Relaxed crystal structures

As2O2Cl6 (C2/m), relaxed in r2SCAN+D4:
{"group": "C2/m", "cell": {"a": 14.448, "b": 7.256, "c": 5.158, "beta": 104.11}, "sites": [["As", "4i", 0.0934, 0, 0.1492], ["O", "4i", 0.0343, 0, 0.8137], ["Cl", "4i", 0.2331, 0, 0.0504], ["Cl", "8j", 0.1199, 0.2494, 0.3754]]}

(AsCl4)(BrCl2) (P-421m), relaxed in r2SCAN+D4:
{"group": "P-42_1m", "cell": {"a": 9.423, "c": 5.599}, "sites": [["As", "2a", 0, 0, 0], ["Br", "2c", 0, 0.5, 0.3373], ["Cl", "4e", 0.1803, 0.6803, 0.3387], ["Cl", "8f", 0.1556, 0.0829, 0.2306]]}

(AsCl4)(BCl4) (P-42m), relaxed in r2SCAN+D4:
{"group": "P-42m", "cell": {"a": 7.002, "c": 5.661}, "sites": [["As", "1a", 0, 0, 0], ["B", "1b", 0.5, 0.5, 0.5], ["Cl", "4n", 0.1685, 0.1685, 0.223], ["Cl", "4n", 0.3471, 0.3471, 0.6898]]}

(AsBr2Cl2)(BrCl2) (P21212), relaxed in r2SCAN+D4:
{"group": "P2_12_12", "cell": {"a": 9.447, "b": 10.09, "c": 5.71}, "sites": [["As", "2a", 0, 0, -0.0369], ["Br", "2b", 0, 0.5, 0.3484], ["Cl", "4c", 0.1767, 0.6708, 0.3481], ["Cl", "4c", 0.1581, 0.0706, 0.1952], ["Br", "4c", 0.0856, 0.8363, 0.7233]]}

(AsBr2Cl2)(BrCl2) (Cmm2), relaxed in r2SCAN+D4:
{"group": "Cmm2", "cell": {"a": 13.252, "b": 14.279, "c": 5.675}, "sites": [["As", "4c", 0.25, 0.25, 0], ["Br", "2a", 0, 0, 0.3446], ["Br", "2b", 0, 0.5, 0.6576], ["Cl", "4d", 0.1809, 0, 0.3505], ["Cl", "4e", 0, 0.3315, 0.6592], ["Cl", "8f", 0.1315, 0.2877, 0.2317], ["Br", "8f", 0.2083, 0.1291, 0.7575]]}

AsBr2Cl5 (P21), relaxed in r2SCAN+D4:
{"group": "P2_1", "cell": {"a": 9.247, "b": 9.786, "c": 5.863, "beta": 88.88}, "sites": [["As", "2a", 0.7495, 0, 0.9644], ["Cl", "2a", 0.9125, 0.0872, 0.1701], ["Cl", "2a", 0.5895, 0.9409, 0.2108], ["Br", "2a", 0.8382, 0.8438, 0.6789], ["Cl", "2a", 0.6605, 0.1666, 0.7837], ["Br", "2a", 0.7361, 0.5131, 0.3321], ["Cl", "2a", 0.9262, 0.7095, 0.3418], ["Cl", "2a", 0.5715, 0.3427, 0.325]]}
